Relaxed point defects in Sr2LaGaO5 (Pna21)

Each is one defect in a periodic cell, named by the atoms that it adds and removes. Nearby atoms may have rearranged, and its site needn't be the most stable one. Unless it was free, the lattice is the bulk crystal's, which may come from another functional.

One O vacancy (Ga8La8O39Sr16, charge +2), loosely relaxed in r2SCAN:
71
Lattice="0 6.9254 -6.9307 0 -6.9254 -6.9307 -11.2839 0 0" pbc="T T T"
O -1.571 0.572 -13.15
O -9.749 0.917 -12.812
La -5.649 0.525 -12.627
O -7.311 -0.804 -11.588
Sr -0.073 -0.338 -11.478
O -3.999 -0.55 -11.237
Ga -8.479 -1.704 -10.464
Sr -8.412 1.647 -10.523
Ga -2.786 -1.715 -10.432
O -5.894 1.578 -10.429
Sr -3.026 1.787 -10.434
O -0.395 1.879 -10.37
O -3.983 -2.821 -9.578
O -9.665 -0.606 -9.577
O -4.026 4.075 -9.591
O -7.243 -2.493 -9.335
O -7.214 4.369 -9.27
O -1.561 -0.988 -9.242
La -0.045 3.86 -9.242
La -11.24 -2.895 -9.115
La -5.634 -0.481 -9.142
O -9.607 -4.372 -8.204
Sr -5.637 -3.93 -8.176
Sr -5.615 2.952 -8.16
Sr -11.243 0.465 -8.101
O -3.945 0.899 -8.117
O -7.341 0.646 -7.809
O -9.753 2.886 -7.775
O -1.6 -3.987 -7.729
O -1.588 3.046 -7.586
Ga -8.486 -5.25 -7.007
Ga -2.801 -5.197 -6.962
Sr -8.325 -1.747 -6.962
Sr -2.778 -1.683 -6.953
Sr -8.162 5.106 -6.96
O -10.88 -1.902 -6.94
O -5.405 -1.545 -6.946
Ga -8.493 1.801 -6.898
Ga -2.797 1.762 -6.937
O -5.424 5.319 -6.943
Sr -2.881 5.257 -6.934
O -7.27 -4.182 -6.108
O -1.571 0.632 -6.134
O -7.214 2.788 -6.024
O -4.025 -4.42 -5.82
O -4.038 2.476 -5.776
La -11.282 -3.969 -5.733
O -9.676 0.958 -5.749
La -5.676 0.525 -5.648
La -0.078 2.822 -5.549
Sr -5.668 -2.978 -4.702
Sr -11.267 -0.549 -4.71
Sr -5.62 3.976 -4.671
O -1.587 4.495 -4.743
O -1.602 -2.569 -4.625
O -7.36 -0.835 -4.548
O -9.709 4.112 -4.405
O -9.638 -3.014 -4.269
O -3.982 -0.551 -4.281
Ga -2.804 -1.738 -3.462
O -5.888 1.585 -3.464
Sr -8.401 1.732 -3.509
Sr -3.029 1.775 -3.464
O -0.419 1.866 -3.483
Ga -8.496 -1.799 -3.419
O -9.796 -0.892 -2.46
O -1.575 -1.097 -2.225
La -5.631 -0.53 -2.232
Sr -0.054 0.608 -1.373
O -3.99 0.854 -1.163
O -7.287 0.516 -0.89

One O vacancy (Ga8La8O39Sr16, charge +1, atomic moments summing to 0.3 μB), relaxed in r2SCAN:
71
Lattice="0 6.9254 -6.9307 0 -6.9254 -6.9307 -11.2839 0 0" pbc="T T T"
O -1.592 0.615 -13.105
O -9.704 1.031 -12.675
La -5.672 0.511 -12.599
O -7.309 -0.914 -11.626
Sr -0.052 -0.378 -11.534
O -4.006 -0.534 -11.209
Ga -8.467 -1.735 -10.436
Ga -2.804 -1.718 -10.417
O -5.986 1.561 -10.421
Sr -8.517 1.69 -10.405
Sr -2.992 1.781 -10.442
O -0.425 1.89 -10.369
O -4.01 -2.84 -9.602
O -9.669 -0.61 -9.607
O -4.023 4.054 -9.622
O -7.228 -2.451 -9.262
O -7.217 4.431 -9.273
O -1.577 -0.995 -9.234
La -0.032 3.881 -9.21
La -11.246 -2.921 -9.115
La -5.618 -0.497 -9.12
O -9.638 -4.402 -8.155
Sr -5.632 -3.936 -8.166
Sr -5.612 2.967 -8.173
Sr -11.251 0.473 -8.127
O -3.952 0.934 -8.149
O -9.653 2.648 -8.053
O -1.618 -3.971 -7.719
O -7.294 0.554 -7.741
O -1.595 3.017 -7.61
Ga -2.817 -5.179 -6.954
Sr -8.326 -1.769 -6.955
Sr -8.199 5.109 -6.972
O -5.34 5.339 -6.954
Ga -8.479 -5.215 -6.949
O -10.88 -1.898 -6.946
Sr -2.746 -1.671 -6.95
O -5.299 -1.548 -6.939
Ga -8.471 1.749 -6.929
Ga -2.806 1.756 -6.946
Sr -2.796 5.261 -6.921
O -7.258 -4.087 -6.153
O -1.59 0.619 -6.151
O -7.229 2.83 -6.12
O -4.052 -4.449 -5.798
O -9.692 0.989 -5.768
O -4.042 2.465 -5.772
La -0.009 -3.959 -5.697
La -5.668 0.514 -5.655
La -0.059 2.863 -5.557
Sr -5.664 -2.976 -4.707
O -1.635 -2.54 -4.668
O -7.325 -0.892 -4.651
Sr -11.282 -0.524 -4.711
Sr -5.645 3.953 -4.689
O -1.614 4.447 -4.696
O -9.661 3.968 -4.253
O -9.662 -2.97 -4.237
O -3.999 -0.52 -4.242
Ga -8.476 -1.754 -3.47
Ga -2.815 -1.733 -3.477
O -5.979 1.576 -3.464
Sr -8.516 1.667 -3.468
Sr -2.996 1.786 -3.471
O -0.432 1.865 -3.484
O -9.704 -0.669 -2.631
O -1.584 -1.074 -2.261
La -5.618 -0.503 -2.204
Sr -0.043 0.558 -1.33
O -3.976 0.9 -1.2
O -7.287 0.513 -0.801

One Sr vacancy (Ga8La8O40Sr15, charge -2), loosely relaxed in r2SCAN:
71
Lattice="0 6.9254 -6.9307 0 -6.9254 -6.9307 -11.2839 0 0" pbc="T T T"
O -1.661 0.541 -13.086
O -9.763 1.048 -12.735
La -5.667 0.492 -12.596
O -7.394 -0.84 -11.708
Sr -0.024 -0.477 -11.634
O -4.049 -0.562 -11.144
Ga -8.454 -1.714 -10.444
Ga -2.811 -1.733 -10.411
O -5.935 1.542 -10.389
Sr -8.48 1.693 -10.444
Sr -2.976 1.775 -10.413
O -0.444 1.917 -10.408
O -9.634 -0.52 -9.712
O -4.068 4.076 -9.656
O -3.966 -2.876 -9.555
O -7.088 -2.506 -9.518
O -1.539 -0.997 -9.304
O -7.305 4.367 -9.221
La -11.19 -2.959 -9.068
La -5.656 -0.507 -9.06
La -11.269 3.945 -9.103
O -9.608 -4.45 -8.195
Sr -5.685 -3.893 -8.162
Sr -11.193 0.43 -8.166
O -3.923 0.922 -8.181
Sr -5.644 2.969 -8.161
O -9.648 2.484 -8.147
O -1.602 -4.065 -7.725
O -7.106 0.762 -7.74
O -1.651 2.995 -7.678
Ga -8.477 -5.222 -6.959
Sr -2.614 -1.691 -6.968
Ga -2.809 1.735 -6.956
Sr -8.351 5.129 -6.959
O -5.277 5.327 -6.963
Ga -2.831 -5.205 -6.939
O -11.203 -1.897 -6.946
O -5.165 -1.549 -6.902
Ga -8.453 1.739 -6.933
O -10.862 5.022 -6.93
Sr -2.744 5.235 -6.932
O -1.571 0.634 -6.17
O -7.325 2.919 -6.067
O -7.14 -4.399 -6.014
O -4.067 2.428 -5.793
O -4.018 -4.45 -5.749
La 0 -3.922 -5.651
O -9.673 1.074 -5.72
La -5.675 0.473 -5.648
La -0.033 2.96 -5.626
Sr -11.244 -0.496 -4.755
Sr -5.692 -2.974 -4.747
Sr -5.645 3.963 -4.695
O -1.699 4.398 -4.728
O -1.652 -2.515 -4.647
O -7.156 -0.804 -4.373
O -9.66 -2.978 -4.198
O -3.975 -0.46 -4.207
O -9.695 3.989 -4.186
Ga -8.471 -1.747 -3.478
Ga -2.827 -1.714 -3.472
O -5.927 1.629 -3.463
Sr -8.482 1.688 -3.476
O -0.436 1.909 -3.473
Sr -2.976 1.8 -3.441
O -9.72 -0.627 -2.721
O -1.625 -1.034 -2.247
La -5.649 -0.506 -2.21
Sr -0.003 0.473 -1.25
O -4.043 0.947 -1.174
O -7.356 0.477 -0.891

One La vacancy (Ga8La7O40Sr16, charge -3), loosely relaxed in r2SCAN:
71
Lattice="0 6.9254 -6.9307 0 -6.9254 -6.9307 -11.2839 0 0" pbc="T T T"
O -1.766 0.424 -13.163
O -9.525 0.613 -12.882
La -5.607 0.476 -12.567
O -7.178 -0.986 -11.558
Sr -0.085 -0.314 -11.62
O -3.974 -0.402 -11.059
Sr -8.683 1.755 -10.633
Sr -2.868 1.902 -10.477
Ga -8.456 -1.675 -10.39
Ga -2.829 -1.704 -10.373
O -6.106 1.622 -10.4
O -0.47 1.749 -10.22
O -4.126 -2.818 -9.668
O -9.637 -0.453 -9.744
O -4.087 4.144 -9.588
La -0.017 3.818 -9.323
O -7.285 -2.37 -9.13
O -1.607 -1.108 -9.148
La -5.62 -0.482 -9.102
O -7.227 4.578 -9.107
La -11.223 -2.989 -8.976
O -9.491 -4.427 -8.252
O -9.56 2.498 -8.279
Sr -5.678 -3.941 -8.184
Sr -11.262 0.472 -8.154
O -4.036 1.026 -8.192
Sr -5.667 3.007 -8.16
O -1.775 -4.086 -7.993
O -1.628 2.882 -7.665
O -7.224 0.463 -7.595
O -10.809 -1.728 -7.096
Ga -8.465 -5.234 -6.973
Ga -2.805 -5.216 -6.97
Ga -8.461 1.728 -7.02
O -10.938 4.949 -6.991
Sr -2.645 5.156 -6.974
Sr -2.598 -1.895 -6.851
O -5.157 -1.575 -6.888
Ga -2.822 1.654 -6.946
Sr -8.463 5.249 -6.868
O -5.158 5.36 -6.873
Sr -8.411 -1.859 -6.831
O -1.68 0.453 -6.161
O -7.291 2.885 -6.183
O -7.309 -4.085 -6.083
O -4.027 -4.427 -5.801
O -9.703 1.031 -5.833
O -4.025 2.415 -5.749
La -0.023 3.007 -5.653
La -5.64 0.495 -5.623
Sr -11.237 -0.662 -4.815
Sr -5.658 -2.992 -4.695
Sr -5.659 3.914 -4.73
O -1.701 4.41 -4.671
O -1.72 -2.559 -4.56
O -7.237 -0.963 -4.63
O -9.605 -2.857 -4.18
O -9.625 4.029 -4.239
O -4.022 -0.412 -4.142
Sr -8.644 1.7 -3.554
O -6.112 1.618 -3.496
O -0.324 1.905 -3.543
Ga -8.443 -1.687 -3.391
Ga -2.831 -1.651 -3.44
Sr -2.826 1.836 -3.394
O -9.611 -0.463 -2.687
O -1.6 -0.985 -2.248
La -5.615 -0.478 -2.168
Sr -11.26 0.492 -1.17
O -4.069 0.987 -1.215
O -7.13 0.567 -0.724

One Ga vacancy (Ga7La8O40Sr16, charge -3), loosely relaxed in r2SCAN:
71
Lattice="0 6.9254 -6.9307 0 -6.9254 -6.9307 -11.2839 0 0" pbc="T T T"
O -1.671 0.535 -13.116
O -9.962 1.01 -12.656
La -5.87 0.676 -12.636
O -7.362 -0.918 -11.627
Sr -0.094 -0.461 -11.573
O -4.104 -0.522 -11.135
Sr -8.581 1.667 -10.684
Ga -8.5 -1.737 -10.419
Ga -2.885 -1.721 -10.413
Sr -2.957 1.707 -10.409
O -0.474 1.917 -10.353
O -6.058 1.537 -10.295
O -4.067 -2.912 -9.659
O -9.69 -0.56 -9.689
O -3.941 4.038 -9.61
O -7.279 -2.52 -9.265
O -1.676 -0.932 -9.248
O -7.217 4.488 -9.234
La -0.038 -2.966 -9.123
La -5.669 -0.516 -9.094
La -11.255 3.908 -9.144
Sr -5.698 -4.04 -8.197
O -9.621 2.448 -8.218
Sr -5.641 2.973 -8.207
O -9.83 -4.186 -8.078
Sr -11.222 0.444 -8.149
O -3.986 0.941 -8.14
O -1.682 -3.92 -7.654
O -1.621 2.976 -7.657
O -7.27 0.463 -7.608
Ga -2.827 -5.196 -6.951
O -5.18 -1.579 -6.955
Ga -8.458 1.737 -6.956
Sr -2.708 5.24 -6.954
Sr -8.329 5.345 -7.025
O -5.189 5.306 -6.973
Sr -8.393 -2.271 -6.891
O -10.916 -1.77 -6.928
Sr -2.669 -1.641 -6.895
Ga -2.818 1.746 -6.947
O -10.835 4.993 -6.934
O -7.262 2.959 -6.273
O -1.596 0.625 -6.149
O -7.01 -4.193 -5.981
O -4.058 2.448 -5.777
O -3.996 -4.509 -5.713
La -11.223 -4.011 -5.746
O -9.662 1.123 -5.693
La -5.719 0.5 -5.644
La -11.267 2.971 -5.633
Sr -5.662 4.006 -4.788
Sr -5.537 -2.92 -4.724
O -1.586 -2.473 -4.684
O -7.271 -1.031 -4.747
Sr -11.235 -0.447 -4.685
O -1.716 4.386 -4.68
O -9.627 -2.922 -4.282
O -3.947 -0.525 -4.28
O -9.677 3.935 -4.163
O -6.051 1.591 -3.565
Ga -8.42 -1.736 -3.501
Ga -2.752 -1.717 -3.471
Sr -2.939 1.8 -3.516
O -0.442 1.887 -3.485
Sr -8.541 1.752 -3.118
O -9.606 -0.605 -2.659
O -1.533 -1.024 -2.262
La -5.563 -0.538 -2.163
O -3.937 0.986 -1.29
Sr -11.112 0.473 -1.087
O -7.054 0.5 -0.922

One Ga vacancy (Ga7La8O40Sr16, charge -2, atomic moments summing to 0.9 μB), loosely relaxed in r2SCAN:
71
Lattice="0 6.9254 -6.9307 0 -6.9254 -6.9307 -11.2839 0 0" pbc="T T T"
O -1.666 0.535 -13.125
O -9.92 1.001 -12.703
La -5.795 0.602 -12.609
O -7.354 -0.927 -11.618
Sr -0.087 -0.475 -11.598
O -4.084 -0.522 -11.129
Sr -8.573 1.665 -10.658
Ga -8.502 -1.738 -10.411
Ga -2.878 -1.731 -10.411
Sr -2.944 1.715 -10.405
O -0.44 1.908 -10.403
O -6.049 1.553 -10.321
O -4.067 -2.914 -9.666
O -9.687 -0.546 -9.702
O -3.962 4.043 -9.614
O -1.654 -0.954 -9.251
O -7.294 -2.521 -9.242
O -7.205 4.516 -9.229
La -0.046 -2.967 -9.115
La -5.664 -0.522 -9.089
La -11.243 3.911 -9.141
Sr -5.678 -4.026 -8.186
Sr -11.221 0.453 -8.155
O -9.619 2.454 -8.226
Sr -5.65 2.969 -8.201
O -3.978 0.917 -8.142
O -9.863 -4.226 -7.997
O -1.615 2.959 -7.685
O -1.69 -3.904 -7.643
O -7.251 0.495 -7.623
Ga -2.826 -5.195 -6.958
O -5.204 -1.608 -6.954
Ga -2.82 1.747 -6.953
Ga -8.458 1.751 -6.958
Sr -2.707 5.23 -6.955
Sr -8.334 5.344 -7.015
O -5.203 5.354 -6.961
Sr -8.403 -2.2 -6.892
O -10.916 -1.765 -6.935
Sr -2.68 -1.625 -6.9
O -10.836 4.989 -6.923
O -7.279 2.985 -6.275
O -1.596 0.645 -6.126
O -7.052 -4.231 -6.001
O -4.072 2.454 -5.799
O -4.012 -4.529 -5.719
La -11.25 -3.976 -5.742
O -9.66 1.115 -5.704
La -5.721 0.489 -5.648
La -11.264 2.962 -5.633
O -7.276 -1.056 -4.768
Sr -5.677 3.981 -4.771
Sr -5.545 -2.948 -4.713
O -1.604 -2.47 -4.692
Sr -11.233 -0.446 -4.685
O -1.7 4.377 -4.673
O -9.623 -2.92 -4.285
O -3.971 -0.533 -4.267
O -9.684 3.93 -4.139
O -6.072 1.574 -3.568
Ga -8.417 -1.734 -3.501
Ga -2.761 -1.721 -3.471
Sr -2.929 1.798 -3.533
O -0.423 1.882 -3.454
Sr -8.552 1.756 -3.12
O -9.594 -0.6 -2.648
O -1.539 -1.038 -2.265
La -5.561 -0.514 -2.169
O -3.923 0.986 -1.308
Sr -11.16 0.469 -1.125
O -7.029 0.589 -0.878

One interstitial O atom (Ga8La8O41Sr16, charge -2), loosely relaxed in r2SCAN:
73
Lattice="0 6.9254 -6.9307 0 -6.9254 -6.9307 -11.2839 0 0" pbc="T T T"
O -1.749 0.61 -12.992
O -9.748 1.02 -12.747
La -5.772 0.366 -12.611
O -7.391 -1.069 -11.7
Sr -0.031 -0.449 -11.638
O -4.047 -0.623 -11.212
Sr -2.924 1.773 -10.652
Sr -8.625 1.739 -10.486
Ga -8.483 -1.759 -10.401
Ga -2.833 -1.761 -10.383
O -6.13 1.482 -10.356
O -0.382 1.873 -10.361
O -3.981 3.97 -9.773
O -4.051 -2.86 -9.565
O -9.661 -0.572 -9.645
O -1.607 -0.986 -9.254
O -7.17 4.497 -9.271
La -0.001 -3.007 -9.162
O -7.235 -2.395 -9.202
La -5.611 -0.494 -9.105
La -11.277 4.048 -9.089
O -9.615 -4.4 -8.237
Sr -11.278 0.517 -8.234
O -9.554 2.571 -8.192
Sr -5.568 3.005 -8.224
O -1.576 -4.315 -8.148
Sr -5.678 -3.964 -8.13
O -3.968 0.958 -8.141
O -7.227 0.462 -7.647
O -1.616 3.032 -7.619
Ga -8.518 -5.17 -6.97
O -10.977 -1.891 -6.984
Sr -2.691 -1.561 -6.976
Ga -8.396 1.745 -7.011
Sr -8.348 5.132 -7.026
O -5.242 5.312 -7.031
Ga -2.882 -5.033 -6.896
Sr -8.406 -1.758 -6.929
O -5.221 -1.545 -6.906
Ga -2.804 1.78 -6.946
O -10.856 5.07 -6.849
Sr -2.751 5.31 -6.794
O -7.406 -3.966 -6.156
O -1.573 0.623 -6.215
O -7.196 2.89 -6.237
O -4.559 -4.748 -5.939
O -9.617 1.026 -5.854
O -2.399 -3.583 -5.733
O -4.03 2.463 -5.748
La -11.266 2.972 -5.664
La -0.158 -3.881 -5.598
La -5.629 0.505 -5.647
Sr -5.623 -2.985 -4.773
Sr -11.176 -0.382 -4.762
O -7.316 -0.889 -4.691
Sr -5.666 3.892 -4.671
O -1.616 4.337 -4.584
O -9.605 -2.946 -4.243
O -3.928 -0.513 -4.235
O -9.639 3.912 -4.185
O -1.142 -2.236 -4.119
O -0.249 1.804 -3.615
Ga -8.438 -1.743 -3.484
Sr -8.609 1.631 -3.468
O -6.079 1.594 -3.509
Ga -2.746 -1.701 -3.381
Sr -2.806 1.772 -3.352
O -9.665 -0.645 -2.63
La -5.551 -0.451 -2.207
O -1.82 -0.898 -1.989
O -4.024 0.996 -1.265
Sr -0.055 0.506 -1.178
O -7.293 0.549 -0.795

One interstitial O atom (Ga8La8O41Sr16, charge -1, atomic moments summing to 0.9 μB), loosely relaxed in r2SCAN:
73
Lattice="0 6.9254 -6.9307 0 -6.9254 -6.9307 -11.2839 0 0" pbc="T T T"
O -1.695 0.642 -12.996
O -9.751 1.079 -12.727
La -5.778 0.393 -12.601
O -7.386 -1.031 -11.697
Sr -0.005 -0.46 -11.641
O -4.05 -0.608 -11.213
Sr -2.944 1.716 -10.511
Sr -8.59 1.755 -10.466
Ga -8.476 -1.751 -10.407
Ga -2.826 -1.755 -10.41
O -6.072 1.495 -10.384
O -0.397 1.901 -10.37
O -3.994 4.026 -9.665
O -4.026 -2.866 -9.579
O -9.66 -0.577 -9.638
O -1.6 -0.967 -9.28
O -7.192 4.464 -9.287
La -11.268 -2.984 -9.151
O -7.225 -2.41 -9.223
La -5.613 -0.51 -9.099
La -11.281 4.035 -9.121
O -9.593 -4.383 -8.225
Sr -5.662 -3.979 -8.175
Sr -11.261 0.522 -8.221
O -9.569 2.586 -8.179
Sr -5.595 2.987 -8.208
O -3.958 0.943 -8.135
O -1.596 -4.182 -7.963
O -7.239 0.479 -7.671
O -1.613 3.019 -7.648
Ga -8.496 -5.165 -6.963
O -10.986 -1.916 -6.972
Sr -2.69 -1.554 -6.995
Ga -8.418 1.738 -6.998
Sr -8.355 5.108 -7.028
O -5.274 5.324 -6.997
Ga -2.862 -5.134 -6.944
Sr -8.395 -1.781 -6.925
O -5.216 -1.55 -6.925
Ga -2.803 1.783 -6.944
O -10.867 5.074 -6.88
Sr -2.751 5.297 -6.862
O -7.324 -4.01 -6.153
O -1.576 0.629 -6.205
O -7.213 2.865 -6.201
O -4.428 -4.725 -5.979
O -9.647 1.022 -5.844
O -4.031 2.458 -5.747
La -11.275 2.984 -5.669
La -0.159 -3.924 -5.605
La -5.634 0.508 -5.646
O -2.689 -3.525 -5.467
Sr -5.552 -2.974 -4.779
O -7.303 -0.908 -4.699
Sr -11.204 -0.375 -4.732
Sr -5.657 3.911 -4.69
O -1.627 4.359 -4.633
O -9.623 -2.953 -4.277
O -1.235 -2.285 -4.278
O -3.95 -0.524 -4.239
O -9.648 3.937 -4.2
O -0.297 1.841 -3.552
Ga -8.445 -1.754 -3.506
O -6.063 1.581 -3.492
Sr -8.588 1.652 -3.482
Ga -2.766 -1.707 -3.403
Sr -2.84 1.778 -3.401
O -9.665 -0.651 -2.654
La -5.582 -0.486 -2.208
O -1.713 -0.931 -2.081
O -3.974 0.927 -1.297
Sr -0.009 0.512 -1.199
O -7.298 0.529 -0.786

One interstitial Sr atom (Ga8La8O40Sr17, charge +2), loosely relaxed in r2SCAN:
73
Lattice="0 6.9254 -6.9307 0 -6.9254 -6.9307 -11.2839 0 0" pbc="T T T"
O -1.469 0.453 -13.384
La -5.697 0.477 -12.557
Sr -10.798 -0.706 -11.981
O -7.517 -0.725 -11.612
Sr -2.207 0.3 -11.235
O -4.23 -0.946 -11.12
Sr -8.458 1.717 -10.469
Ga -2.904 -2.131 -10.354
Ga -8.464 -1.734 -10.388
O -0.647 1.881 -10.401
O -5.899 1.645 -10.35
Sr -3.061 2.539 -9.9
O -3.991 -3.315 -9.628
O -9.78 -0.721 -9.583
O -7.154 -2.419 -9.326
O -7.263 4.468 -9.318
O -1.825 -1.133 -9.176
La -11.267 -2.877 -9.106
La -5.583 -0.46 -9.067
La -11.181 4.036 -9.112
O -9.65 2.418 -8.307
O -9.521 -4.241 -8.212
Sr -5.726 -4.011 -8.234
Sr -0.063 0.49 -8.229
O -4.004 1.051 -8.091
Sr -5.753 3.027 -8.13
O -7.322 0.472 -7.746
O -1.739 3.051 -7.732
O -1.633 -3.945 -7.639
O -10.683 4.946 -7.062
Sr -2.885 5.26 -7.106
Ga -2.783 -5.225 -6.993
Ga -8.456 -5.116 -6.972
Sr -8.398 -1.8 -7.015
O -5.19 -1.645 -7.002
Ga -8.53 1.693 -7.026
Sr -8.185 5.11 -6.981
O -10.981 -1.863 -6.901
Sr -2.703 -1.625 -6.877
Ga -2.854 1.8 -6.851
O -5.493 5.335 -6.892
O -7.302 2.791 -6.187
O -7.192 -4.089 -6.109
O -1.585 0.711 -6.114
O -9.74 -5.712 -5.814
O -9.763 1.058 -5.818
La -5.735 0.541 -5.681
O -4.054 2.499 -5.673
La -0.1 -3.915 -5.623
La -0.076 2.933 -5.642
O -3.746 -4.826 -5.442
Sr -5.603 -2.948 -4.788
O -7.305 -1.008 -4.815
Sr -11.272 -0.502 -4.757
O -1.614 4.673 -4.764
Sr -5.719 3.905 -4.664
O -1.789 -2.515 -4.59
O -4.065 -0.472 -4.362
O -9.634 4.005 -4.31
O -9.71 -2.958 -4.235
Ga -8.468 -1.734 -3.582
Sr -8.619 1.744 -3.573
Ga -2.832 -1.488 -3.483
O -6.152 1.514 -3.516
Sr -2.902 1.603 -3.466
O -0.406 2.028 -3.488
O -9.637 -0.547 -2.811
O -4.095 -2.417 -2.444
O -1.552 -0.806 -2.39
La -5.734 -0.466 -2.21
Sr -11.177 0.606 -1.378
O -4.063 0.869 -1.104
O -7.305 0.552 -0.753

One interstitial Sr atom (Ga8La8O40Sr17, charge +1, atomic moments summing to 0.6 μB), loosely relaxed in r2SCAN:
73
Lattice="0 6.9254 -6.9307 0 -6.9254 -6.9307 -11.2839 0 0" pbc="T T T"
La -5.679 0.446 -12.575
Sr -10.821 -0.687 -11.994
O -7.489 -0.755 -11.629
Sr -2.201 0.317 -11.251
O -4.234 -0.965 -11.123
Sr -8.504 1.713 -10.47
Ga -2.889 -2.132 -10.396
Ga -8.458 -1.728 -10.403
O -0.629 1.913 -10.372
O -6.015 1.617 -10.303
Sr -3.023 2.519 -9.814
O -3.966 -3.288 -9.611
O -9.761 -0.666 -9.645
O -7.155 -2.395 -9.319
O -7.304 4.467 -9.282
O -1.805 -1.136 -9.203
La -11.226 -2.869 -9.127
La -5.61 -0.436 -9.079
La -11.166 4.05 -9.106
O -9.473 -4.264 -8.267
Sr -5.72 -4.023 -8.253
O -9.659 2.432 -8.277
Sr -0.047 0.475 -8.233
Sr -5.775 3.032 -8.145
O -4.039 1.082 -8.044
O -1.423 -4.011 -7.746
O -7.344 0.458 -7.731
O -1.75 3.079 -7.688
O -10.687 4.981 -7.072
Sr -2.884 5.371 -7.139
Ga -8.444 -5.127 -6.995
Sr -8.345 -1.812 -6.988
Sr -2.746 -1.689 -6.976
O -5.243 -1.564 -6.983
Ga -8.53 1.688 -7.016
Sr -8.183 5.102 -6.961
Ga -2.93 -4.99 -6.939
O -10.909 -1.861 -6.926
O -5.492 5.277 -6.888
Ga -2.855 1.805 -6.808
O -1.518 -6.342 -6.456
O -1.564 0.685 -6.169
O -7.294 2.775 -6.174
O -7.187 -4.083 -6.133
O -9.733 -5.705 -5.829
O -9.761 1.05 -5.813
La -0.11 -3.926 -5.657
La -5.717 0.535 -5.686
La -0.081 2.935 -5.665
O -4.016 2.459 -5.574
O -3.783 -5.003 -5.175
Sr -5.564 -2.995 -4.805
O -7.28 -1.014 -4.775
Sr -11.281 -0.508 -4.783
O -1.605 4.69 -4.804
O -1.813 -2.511 -4.671
Sr -5.707 3.892 -4.659
O -4.069 -0.443 -4.333
O -9.62 4.014 -4.34
O -9.714 -2.949 -4.237
Ga -8.476 -1.727 -3.568
Sr -8.619 1.726 -3.591
Ga -2.84 -1.513 -3.528
O -6.157 1.52 -3.49
O -0.404 2.017 -3.548
Sr -2.893 1.593 -3.368
O -9.66 -0.535 -2.823
O -4.108 -2.436 -2.485
O -1.55 -0.843 -2.428
La -5.743 -0.476 -2.212
Sr -11.233 0.651 -1.384
O -4.078 0.762 -1.041
O -7.303 0.517 -0.736

One interstitial La atom (Ga8La9O40Sr16, charge +3), loosely relaxed in r2SCAN:
73
Lattice="0 6.9254 -6.9307 0 -6.9254 -6.9307 -11.2839 0 0" pbc="T T T"
O -1.515 0.672 -13.051
O -9.703 1.003 -12.722
La -5.681 0.491 -12.613
O -7.254 -1.042 -11.723
Sr -11.211 -0.567 -11.689
O -4.002 -0.526 -11.318
Ga -8.42 -1.78 -10.499
Sr -8.541 1.691 -10.488
Ga -2.773 -1.52 -10.413
O -6.069 1.467 -10.439
Sr -2.886 1.553 -10.394
O -0.389 1.99 -10.424
O -9.59 -0.604 -9.716
O -3.93 3.57 -9.621
O -4.045 -2.438 -9.369
O -7.205 -2.549 -9.344
O -1.493 -0.877 -9.299
O -7.129 4.445 -9.316
La -11.134 -2.936 -9.098
La -5.684 -0.518 -9.145
La -11.228 4 -9.088
Sr -11.155 0.588 -8.347
O -9.614 -4.51 -8.247
O -9.494 2.617 -8.193
Sr -5.662 2.868 -8.221
Sr -5.683 -3.96 -8.123
O -3.995 0.793 -8.012
O -1.676 -3.902 -7.72
O -7.258 0.5 -7.694
O -1.58 2.921 -7.63
Sr -2.869 -1.712 -7.091
Ga -8.477 -5.288 -7.005
O -10.609 -1.936 -6.987
Sr -8.082 -1.901 -7.011
Ga -2.729 1.646 -6.975
Ga -8.407 1.747 -6.977
Sr -8.321 5.058 -6.983
O -5.177 5.233 -7.005
Ga -2.794 -5.173 -6.86
O -5.466 -1.652 -6.901
O -10.913 5.024 -6.919
Sr -2.687 5.263 -6.875
O -1.38 0.423 -6.391
O -7.234 -4.21 -6.17
O -7.164 2.771 -6.085
O -9.695 1.128 -5.804
O -3.993 -4.465 -5.687
La -0.034 -4.103 -5.632
La -5.661 0.419 -5.631
La -0.06 2.98 -5.627
O -3.7 2.056 -5.437
La -10.754 -0.747 -5.09
O -1.521 -2.252 -4.761
Sr -5.554 3.921 -4.778
Sr -5.663 -3.079 -4.658
O -7.496 -0.782 -4.705
O -1.726 4.368 -4.582
O -9.611 -2.95 -4.321
Sr -2.224 0.293 -4.256
O -4.182 -1.023 -4.217
O -9.677 3.929 -4.223
Ga -8.411 -1.784 -3.459
Sr -8.374 1.709 -3.503
O -0.584 1.846 -3.467
Ga -2.844 -2.181 -3.433
O -5.833 1.577 -3.418
Sr -2.995 2.54 -2.951
O -9.772 -0.724 -2.768
O -1.775 -1.182 -2.245
La -5.529 -0.511 -2.141
Sr -0.009 0.443 -1.304
O -3.926 0.992 -1.178
O -7.299 0.42 -0.844
